Relaxed crystal structures

NbTeI3 (P2/c), relaxed in r2SCAN+D4:
{"group": "P2/c", "cell": {"a": 7.234, "b": 7.541, "c": 13.578, "beta": 98.37}, "sites": [["Nb", "4g", 0.9345, 0.1415, 0.3467], ["Te", "4g", 0.1739, 0.4097, 0.3018], ["I", "4g", 0.2563, 0.9357, 0.3065], ["I", "4g", 0.8507, 0.8133, 0.4566], ["I", "4g", 0.637, 0.2913, 0.4279]]}

NbI3 (Pmmn), relaxed in r2SCAN+D4:
{"group": "Pmmn", "origin": 2, "cell": {"a": 6.375, "b": 12.708, "c": 7.343}, "sites": [["Nb", "4f", 0.0396, 0.25, 0.257], ["I", "2a", 0.25, 0.25, 0.5923], ["I", "4e", 0.25, 0.4178, 0.0889], ["I", "2b", 0.75, 0.25, 0.95], ["I", "4e", 0.75, 0.4033, 0.41]]}

HfNbI6 (P-62m), relaxed in r2SCAN+D4:
{"group": "P-62m", "cell": {"a": 7.327, "c": 13.242}, "sites": [["Nb", "2e", 0, 0, 0.1351], ["Hf", "2e", 0, 0, 0.3719], ["I", "3f", 0.3066, 0, 0], ["I", "6i", 0.6746, 0, 0.254], ["I", "3g", 0.3207, 0, 0.5]]}

HfNbI6 (P-62m), no spin, relaxed in r2SCAN+D4:
{"group": "P-62m", "cell": {"a": 7.451, "c": 13.035}, "sites": [["Nb", "2e", 0, 0, 0.0894], ["Hf", "2e", 0, 0, 0.3539], ["I", "3f", 0.346, 0, 0], ["I", "6i", 0.6838, 0, 0.243], ["I", "3g", 0.3021, 0, 0.5]]}

NbI3 (Pmmn), no spin, relaxed in r2SCAN+D4:
{"group": "Pmmn", "origin": 2, "cell": {"a": 6.368, "b": 12.598, "c": 7.234}, "sites": [["Nb", "4f", 0.0406, 0.25, 0.2576], ["I", "2a", 0.25, 0.25, 0.5973], ["I", "4e", 0.25, 0.4195, 0.0877], ["I", "2b", 0.75, 0.25, 0.9479], ["I", "4e", 0.75, 0.4037, 0.4116]]}

Nb2I5Cl (Pmmn), no spin, relaxed in r2SCAN+D4:
{"group": "Pmmn", "origin": 2, "cell": {"a": 6.283, "b": 12.702, "c": 7.036}, "sites": [["Nb", "4f", 0.0406, 0.25, 0.2511], ["Cl", "2a", 0.25, 0.25, 0.5496], ["I", "4e", 0.25, 0.4191, 0.0772], ["I", "2b", 0.75, 0.25, 0.9366], ["I", "4e", 0.75, 0.4011, 0.4189]]}

NbI2Cl (C2/m), relaxed in r2SCAN+D4:
{"group": "C2/m", "cell": {"a": 6.909, "b": 10.898, "c": 7.107, "beta": 108.5}, "sites": [["Nb", "4g", 0, 0.1213, 0], ["Cl", "4i", 0.2415, 0, 0.2523], ["I", "8j", 0.2462, 0.3306, 0.2329]]}

NbI3 (C2/m), relaxed in r2SCAN+D4:
{"group": "C2/m", "cell": {"a": 7.038, "b": 11.522, "c": 7.325, "beta": 106.15}, "sites": [["Nb", "4g", 0, 0.1306, 0], ["I", "4i", 0.2479, 0, 0.2748], ["I", "8j", 0.2367, 0.3276, 0.2227]]}

NbI2Cl (C2/m), relaxed in r2SCAN+rVV10:
{"group": "C2/m", "cell": {"a": 6.866, "b": 10.873, "c": 7.013, "beta": 108.85}, "sites": [["Nb", "4g", 0, 0.1215, 0], ["Cl", "4i", 0.2456, 0, 0.2558], ["I", "8j", 0.2464, 0.3311, 0.2362]]}

NbI2Br (C2/m), relaxed in r2SCAN+rVV10:
{"group": "C2/m", "cell": {"a": 6.92, "b": 11.014, "c": 7.117, "beta": 109.15}, "sites": [["Nb", "4g", 0, 0.1223, 0], ["Br", "4i", 0.2597, 0, 0.2729], ["I", "8j", 0.2468, 0.3316, 0.2306]]}

NbI2 (F-43m), relaxed in r2SCAN+rVV10:
{"group": "F-43m", "cell": {"a": 11.215}, "sites": [["Nb", "16e", 0.0965, 0.0965, 0.0965], ["I", "16e", 0.8614, 0.8614, 0.8614], ["I", "16e", 0.3704, 0.3704, 0.3704]]}

Nb2I6Cl (P-1), relaxed in r2SCAN+D4:
{"group": "P-1", "cell": {"a": 6.741, "b": 13.876, "c": 7.712, "alpha": 118.33, "beta": 87.95, "gamma": 78.67}, "sites": [["Nb", "2i", 0.1497, 0.0522, 0.0025], ["Nb", "2i", 0.0544, 0.3801, 0.001], ["Cl", "2i", 0.8497, 0.1373, 0.2541], ["I", "2i", 0.4271, 0.9956, 0.2275], ["I", "2i", 0.2432, 0.2773, 0.2277], ["I", "2i", 0.9906, 0.1459, 0.7681], ["I", "2i", 0.1509, 0.5748, 0.2656], ["I", "2i", 0.7029, 0.4205, 0.2325], ["I", "2i", 0.4085, 0.2907, 0.7511]]}

ScNbI6 (P2/m), relaxed in r2SCAN+D4:
{"group": "P2/m", "cell": {"a": 7.123, "b": 12.03, "c": 7.337, "beta": 107.61}, "sites": [["Nb", "2i", 0, 0.1262, 0], ["Sc", "2j", 0.5, 0.3296, 0], ["I", "2m", 0.2605, 0, 0.2671], ["I", "2n", 0.7187, 0.5, 0.2509], ["I", "4o", 0.2372, 0.3139, 0.2253], ["I", "4o", 0.7547, 0.1619, 0.2379]]}

NbI2 (I4/mmm), relaxed in r2SCAN+rVV10:
{"group": "I4/mmm", "cell": {"a": 9.773, "c": 15.695}, "sites": [["Nb", "4e", 0, 0, 0.132], ["Nb", "8i", 0.2031, 0, 0], ["I", "4c", 0, 0.5, 0], ["I", "4e", 0, 0, 0.3119], ["I", "16m", 0.2096, 0.2096, 0.1292]]}

Nb2I5Cl (P-1), relaxed in r2SCAN+rVV10:
{"group": "P-1", "cell": {"a": 9.809, "b": 7.652, "c": 7.858, "alpha": 60.99, "beta": 88.69, "gamma": 81.24}, "sites": [["Nb", "2i", 0.9834, 0.1971, -0.0025], ["Nb", "2i", 0.2943, 0.9006, 0.0188], ["I", "2i", 0.1128, 0.8373, 0.3115], ["Cl", "2i", 0.2045, 0.8268, 0.7823], ["I", "2i", 0.2153, 0.3145, 0.7641], ["I", "2i", 0.1104, 0.3612, 0.2242], ["I", "2i", 0.463, 0.0298, 0.2251], ["I", "2i", 0.4369, 0.5251, 0.2442]]}

NbI2Cl (P-1), relaxed in r2SCAN+D4:
{"group": "P-1", "cell": {"a": 9.654, "b": 7.565, "c": 7.942, "alpha": 59.15, "beta": 87.67, "gamma": 80.94}, "sites": [["Nb", "2i", 0.9838, 0.1933, 0.9974], ["Nb", "2i", 0.2896, 0.9062, 0.013], ["Cl", "2i", 0.1088, 0.853, 0.2623], ["Cl", "2i", 0.2029, 0.8399, 0.7744], ["I", "2i", 0.2092, 0.3314, 0.7444], ["I", "2i", 0.1091, 0.3469, 0.2275], ["I", "2i", 0.4562, 0.0312, 0.2206], ["I", "2i", 0.4303, 0.5202, 0.253]]}

Nb4I9Cl3 (P1), relaxed in r2SCAN+D4:
{"group": "P1", "cell": {"a": 9.752, "b": 7.626, "c": 7.951, "alpha": 60.58, "beta": 88.35, "gamma": 81.18}, "sites": [["Nb", "1a", 0.9836, 0.195, 0.9975], ["Nb", "1a", 0.0162, 0.8051, 0.0031], ["Nb", "1a", 0.2859, 0.9072, 0.0187], ["Nb", "1a", 0.7026, 0.1004, 0.9864], ["Cl", "1a", 0.1047, 0.8612, 0.2597], ["I", "1a", 0.8834, 0.164, 0.6928], ["Cl", "1a", 0.2047, 0.8277, 0.7856], ["Cl", "1a", 0.7987, 0.1647, 0.2228], ["I", "1a", 0.2123, 0.323, 0.7593], ["I", "1a", 0.7877, 0.6843, 0.2443], ["I", "1a", 0.1085, 0.3534, 0.2281], ["I", "1a", 0.8903, 0.6399, 0.7805], ["I", "1a", 0.4558, 0.0338, 0.2278], ["I", "1a", 0.5352, 0.9668, 0.7881], ["I", "1a", 0.4258, 0.5305, 0.2589], ["I", "1a", 0.5615, 0.478, 0.7638]]}
